Relaxed structures from a DFT study of the hcp Ru(0001) / fluorite PtAl2(110) junction

They can include metastable forms and reference structures, such as a clean host or a free molecule. Learned potentials proposed many of the starting structures, and made any amorphous part.

The stack (40 Al, 20 Pt and 75 Ru atoms), relaxed in r2SCAN under constraints:
135
Lattice="7.1939 0 0 2.4832 13.4582 0 0 0 33" pbc="T T F"
Ru 4.108 0.596 6.5
Ru 6.671 1.494 6.5
Ru 2.041 2.391 6.5
Ru 4.604 3.288 6.5
Ru 7.168 4.185 6.5
Ru 2.537 5.083 6.5
Ru 5.101 5.98 6.5
Ru 7.664 6.877 6.5
Ru 3.034 7.774 6.5
Ru 5.597 8.671 6.5
Ru 8.161 9.569 6.5
Ru 3.531 10.466 6.5
Ru 6.094 11.363 6.5
Ru 8.658 12.26 6.5
Ru 4.027 13.157 6.5
Ru 7.193 0.002 8.62
Ru 2.563 0.899 8.62
Ru 5.126 1.796 8.62
Ru 7.69 2.693 8.62
Ru 3.06 3.591 8.62
Ru 5.623 4.488 8.62
Ru 8.187 5.385 8.62
Ru 3.556 6.282 8.62
Ru 6.12 7.179 8.62
Ru 8.683 8.077 8.62
Ru 4.053 8.974 8.62
Ru 6.616 9.871 8.62
Ru 9.18 10.768 8.62
Ru 4.549 11.665 8.62
Ru 7.113 12.563 8.62
Ru 4.606 3.285 10.746
Ru 5.095 5.98 10.74
Ru 7.655 6.873 10.74
Ru 3.031 7.772 10.741
Ru 5.59 8.667 10.741
Ru 8.168 9.571 10.74
Ru 3.524 10.47 10.744
Ru 6.1 11.364 10.745
Ru 8.666 12.254 10.748
Ru 4.038 13.159 10.745
Ru 4.114 0.603 10.752
Ru 6.682 1.497 10.759
Ru 2.043 2.393 10.752
Ru 7.171 4.185 10.75
Ru 2.531 5.081 10.752
Ru 8.661 8.069 12.848
Ru 6.634 9.856 12.84
Ru 2.58 0.898 12.867
Ru 5.145 1.798 12.871
Ru 0.51 2.702 12.895
Ru 3.061 3.587 12.877
Ru 5.615 4.487 12.853
Ru 8.167 5.391 12.884
Ru 3.547 6.277 12.864
Ru 6.098 7.16 12.862
Ru 4.023 8.984 12.869
Ru 1.985 10.746 12.887
Ru 4.552 11.662 12.853
Ru 7.13 12.578 12.861
Ru 2.515 13.456 12.865
Ru 2.098 2.362 14.943
Ru 4.617 3.292 14.948
Ru 7.129 4.227 14.944
Ru 2.982 7.798 14.907
Ru 5.568 8.699 14.885
Ru 6.102 11.355 14.883
Ru 8.683 12.274 14.91
Ru 4.156 0.591 14.963
Ru 6.704 1.463 15.006
Ru 2.521 5.109 14.988
Ru 5.077 5.957 14.954
Ru 7.596 6.901 14.958
Ru 8.135 9.54 14.98
Ru 3.534 10.486 14.979
Ru 4.111 13.153 14.959
Al 5.744 2.581 17.143
Al 3.462 3.984 17.134
Al 5.987 7.406 17.095
Al 5.735 12.62 17.112
Al 0.97 0.753 17.174
Pt 1.009 3.285 17.221
Al 8.259 5.813 17.155
Pt 3.522 6.542 17.227
Al 3.456 9.089 17.163
Pt 5.872 10.018 17.198
Al 8.311 10.935 17.154
Pt 5.714 0.034 17.25
Al 2.325 7.456 19.248
Al 7.045 9.211 19.239
Pt 2.271 10.015 19.247
Al 4.693 10.819 19.239
Al 4.554 0.747 19.306
Al 2.177 2.46 19.28
Pt 4.607 3.289 19.318
Al 7.041 4.112 19.282
Al 4.672 5.83 19.292
Pt 7.092 6.664 19.285
Al 9.395 12.572 19.261
Pt 4.624 13.366 19.294
Al 0.986 0.742 21.395
Al 5.804 2.461 21.395
Pt 1.014 3.286 21.408
Al 3.418 4.109 21.398
Al 8.242 5.829 21.39
Pt 3.456 6.651 21.409
Al 5.865 7.473 21.376
Al 3.449 9.193 21.365
Pt 5.861 10.009 21.399
Al 8.271 10.832 21.365
Al 5.847 12.547 21.379
Pt 8.255 13.375 21.414
Al 4.605 0.744 23.49
Al 2.204 2.458 23.49
Pt 4.614 3.283 23.49
Al 7.024 4.109 23.49
Al 4.623 5.822 23.49
Pt 7.033 6.648 23.49
Al 2.249 7.473 23.49
Al 7.043 9.187 23.49
Pt 2.259 10.012 23.49
Al 4.669 10.838 23.49
Al 9.462 12.551 23.49
Pt 4.678 13.377 23.49
Al 1.008 0.744 25.598
Al 5.801 2.458 25.598
Pt 1.017 3.283 25.598
Al 3.427 4.109 25.598
Al 8.22 5.822 25.598
Pt 3.436 6.648 25.598
Al 5.846 7.473 25.598
Al 3.446 9.187 25.598
Pt 5.856 10.012 25.598
Al 8.266 10.838 25.598
Al 5.865 12.551 25.598
Pt 8.275 13.377 25.598

The stack (42 Al, 21 Pt and 74 Ru atoms), relaxed in r2SCAN under constraints:
137
Lattice="7.1939 0 0 2.4832 13.4582 0 0 0 33" pbc="T T F"
Ru 4.108 0.596 6.5
Ru 6.671 1.494 6.5
Ru 2.041 2.391 6.5
Ru 4.604 3.288 6.5
Ru 7.168 4.185 6.5
Ru 2.537 5.083 6.5
Ru 5.101 5.98 6.5
Ru 7.664 6.877 6.5
Ru 3.034 7.774 6.5
Ru 5.597 8.671 6.5
Ru 8.161 9.569 6.5
Ru 3.531 10.466 6.5
Ru 6.094 11.363 6.5
Ru 8.658 12.26 6.5
Ru 4.027 13.157 6.5
Ru 7.193 0.002 8.62
Ru 2.563 0.899 8.62
Ru 5.126 1.796 8.62
Ru 7.69 2.693 8.62
Ru 3.06 3.591 8.62
Ru 5.623 4.488 8.62
Ru 8.187 5.385 8.62
Ru 3.556 6.282 8.62
Ru 6.12 7.179 8.62
Ru 8.683 8.077 8.62
Ru 4.053 8.974 8.62
Ru 6.616 9.871 8.62
Ru 9.18 10.768 8.62
Ru 4.549 11.665 8.62
Ru 7.113 12.563 8.62
Ru 4.111 0.598 10.737
Ru 6.666 1.497 10.736
Ru 2.041 2.395 10.737
Ru 4.596 3.291 10.739
Ru 7.164 4.198 10.747
Ru 2.529 5.079 10.744
Ru 3.036 7.771 10.738
Ru 5.607 8.665 10.74
Ru 8.174 9.555 10.75
Ru 3.534 10.469 10.744
Ru 6.096 11.365 10.732
Ru 8.668 12.26 10.738
Ru 4.025 13.154 10.74
Ru 5.097 5.98 10.752
Ru 7.664 6.872 10.755
Ru 2.571 0.891 12.838
Ru 7.681 2.702 12.846
Ru 3.503 6.253 12.849
Ru 4.072 8.983 12.84
Ru 6.638 9.873 12.839
Ru 7.13 12.562 12.825
Ru 0.007 0.009 12.866
Ru 5.114 1.779 12.854
Ru 3.024 3.62 12.862
Ru 5.591 4.486 12.868
Ru 1.021 5.38 12.894
Ru 6.117 7.184 12.871
Ru 1.507 8.045 12.901
Ru 2.005 10.77 12.874
Ru 4.558 11.67 12.869
Ru 4.092 0.564 14.925
Ru 6.633 1.528 14.923
Ru 1.99 2.353 14.922
Ru 4.574 3.268 14.942
Ru 7.151 4.18 14.918
Ru 5.028 5.96 14.923
Ru 3.132 7.8 14.949
Ru 5.631 8.696 14.912
Ru 3.569 10.441 14.938
Ru 6.157 11.38 14.934
Ru 8.68 12.273 14.915
Ru 7.603 6.874 15.011
Ru 8.186 9.574 14.957
Ru 4.048 13.203 14.952
Al 2.806 3.554 16.988
Al 5.379 4.476 17.017
Al 5.743 7.146 16.993
Al 1.649 8.093 16.95
Al 2.116 10.774 17.021
Al 0.045 0.151 17.111
Al 5.017 1.748 17.098
Al 7.924 5.377 17.12
Al 6.76 9.951 17.092
Al 4.763 11.782 17.068
Pt 3.129 6.049 17.208
Pt 2.539 0.914 17.283
Pt 7.441 2.788 17.278
Pt 4.329 9.205 17.346
Pt 7.327 12.531 17.287
Pt 6.27 5.926 19.198
Pt 8.487 9.342 19.164
Pt 3.809 2.591 19.279
Pt 3.756 12.731 19.293
Al 3.755 0.013 19.389
Al 1.345 1.867 19.376
Al 6.232 3.379 19.415
Al 3.829 5.123 19.419
Al 1.511 6.791 19.362
Al 6.038 8.494 19.366
Al 8.528 11.924 19.413
Al 3.703 10.223 19.501
Al 0.139 0.059 21.441
Al 4.947 1.786 21.434
Al 2.605 3.432 21.422
Al 7.381 5.156 21.411
Al 5.035 6.767 21.399
Al 2.538 8.519 21.406
Al 7.388 10.14 21.398
Al 4.976 11.881 21.427
Pt 7.377 2.599 21.489
Pt 2.606 5.98 21.456
Pt 4.973 9.325 21.474
Pt 7.39 12.697 21.49
Al 3.745 0.06 23.544
Al 1.344 1.773 23.544
Pt 3.754 2.599 23.544
Al 6.164 3.424 23.544
Al 3.763 5.138 23.544
Pt 6.173 5.963 23.544
Al 1.389 6.789 23.544
Al 6.182 8.502 23.544
Pt 8.592 9.328 23.544
Al 3.809 10.153 23.544
Al 8.602 11.867 23.544
Pt 3.818 12.692 23.544
Al 0.148 0.06 25.652
Al 4.941 1.773 25.652
Pt 7.351 2.599 25.652
Al 2.567 3.424 25.652
Al 7.36 5.138 25.652
Pt 2.576 5.963 25.652
Al 4.986 6.789 25.652
Al 2.585 8.502 25.652
Pt 4.995 9.328 25.652
Al 7.405 10.153 25.652
Al 5.005 11.867 25.652
Pt 7.415 12.692 25.652

One of the parted halves (75 Ru atoms), relaxed in r2SCAN with the first 30 atoms held:
75
Lattice="7.1939 0 0 2.4832 13.4582 0 0 0 33" pbc="T T F"
Ru 4.108 0.596 6.5
Ru 6.671 1.494 6.5
Ru 2.041 2.391 6.5
Ru 4.604 3.288 6.5
Ru 7.168 4.185 6.5
Ru 2.537 5.083 6.5
Ru 5.101 5.98 6.5
Ru 7.664 6.877 6.5
Ru 3.034 7.774 6.5
Ru 5.597 8.671 6.5
Ru 8.161 9.569 6.5
Ru 3.531 10.466 6.5
Ru 6.094 11.363 6.5
Ru 8.658 12.26 6.5
Ru 4.027 13.157 6.5
Ru 7.193 0.002 8.62
Ru 2.563 0.899 8.62
Ru 5.126 1.796 8.62
Ru 7.69 2.693 8.62
Ru 3.06 3.591 8.62
Ru 5.623 4.488 8.62
Ru 8.187 5.385 8.62
Ru 3.556 6.282 8.62
Ru 6.12 7.179 8.62
Ru 8.683 8.077 8.62
Ru 4.053 8.974 8.62
Ru 6.616 9.871 8.62
Ru 9.18 10.768 8.62
Ru 4.549 11.665 8.62
Ru 7.113 12.563 8.62
Ru 4.109 0.595 10.742
Ru 6.673 1.493 10.742
Ru 2.042 2.39 10.741
Ru 4.606 3.288 10.741
Ru 7.169 4.184 10.741
Ru 2.539 5.082 10.741
Ru 5.103 5.979 10.742
Ru 7.666 6.876 10.741
Ru 3.035 7.773 10.741
Ru 5.599 8.671 10.741
Ru 8.162 9.567 10.742
Ru 3.532 10.465 10.741
Ru 6.096 11.362 10.741
Ru 8.659 12.26 10.741
Ru 4.028 13.157 10.741
Ru 0 0 12.881
Ru 2.563 0.898 12.88
Ru 5.126 1.795 12.879
Ru 0.497 2.692 12.879
Ru 3.06 3.589 12.88
Ru 5.623 4.487 12.88
Ru 8.187 5.384 12.88
Ru 3.556 6.281 12.88
Ru 6.12 7.178 12.879
Ru 1.49 8.075 12.88
Ru 4.053 8.973 12.88
Ru 6.617 9.87 12.88
Ru 1.986 10.768 12.879
Ru 4.55 11.664 12.879
Ru 7.113 12.562 12.88
Ru 4.111 0.594 14.915
Ru 6.672 1.491 14.915
Ru 2.041 2.387 14.915
Ru 4.606 3.284 14.915
Ru 7.17 4.181 14.915
Ru 2.54 5.08 14.914
Ru 5.102 5.976 14.915
Ru 7.665 6.873 14.915
Ru 3.036 7.771 14.915
Ru 5.6 8.668 14.915
Ru 8.164 9.566 14.915
Ru 3.532 10.463 14.915
Ru 6.094 11.359 14.915
Ru 8.658 12.256 14.915
Ru 4.03 13.153 14.915

One of the parted halves (40 Al and 20 Pt atoms), relaxed in r2SCAN with the first 24 atoms held:
60
Lattice="7.1939 0 0 2.4832 13.4582 0 0 0 33" pbc="T T F"
Al 3.744 0.046 23.573
Al 1.343 1.76 23.573
Pt 3.753 2.585 23.573
Al 6.163 3.411 23.573
Al 3.762 5.124 23.573
Pt 6.172 5.95 23.573
Al 1.389 6.775 23.573
Al 6.182 8.489 23.573
Pt 8.592 9.314 23.573
Al 3.808 10.14 23.573
Al 8.601 11.854 23.573
Pt 3.817 12.679 23.573
Al 0.147 0.046 25.681
Al 4.94 1.76 25.681
Pt 7.35 2.585 25.681
Al 2.566 3.411 25.681
Al 7.359 5.124 25.681
Pt 2.575 5.95 25.681
Al 4.986 6.775 25.681
Al 2.585 8.489 25.681
Pt 4.995 9.314 25.681
Al 7.405 10.14 25.681
Al 5.004 11.854 25.681
Pt 7.414 12.679 25.681
Pt 7.348 2.585 17.343
Pt 2.574 5.949 17.343
Pt 4.995 9.314 17.343
Pt 7.413 12.68 17.342
Al 0.083 0.092 17.359
Al 5 1.715 17.356
Al 2.501 3.455 17.358
Al 7.42 5.079 17.357
Al 4.921 6.82 17.358
Al 2.647 8.442 17.358
Al 7.342 10.186 17.357
Al 5.066 11.808 17.358
Pt 3.751 2.584 19.34
Pt 6.171 5.95 19.339
Pt 8.592 9.314 19.339
Pt 3.816 12.678 19.34
Al 3.749 0.045 19.395
Al 1.335 1.76 19.395
Al 6.168 3.409 19.395
Al 3.755 5.125 19.395
Al 1.395 6.774 19.395
Al 6.175 8.49 19.395
Al 3.815 10.138 19.396
Al 8.593 11.854 19.394
Al 0.148 0.044 21.467
Al 4.937 1.762 21.468
Pt 7.349 2.585 21.488
Al 2.567 3.408 21.468
Al 7.357 5.127 21.467
Pt 2.575 5.95 21.488
Al 4.987 6.773 21.467
Al 2.583 8.491 21.468
Pt 4.995 9.314 21.488
Al 7.407 10.137 21.467
Al 5.001 11.856 21.468
Pt 7.413 12.679 21.488
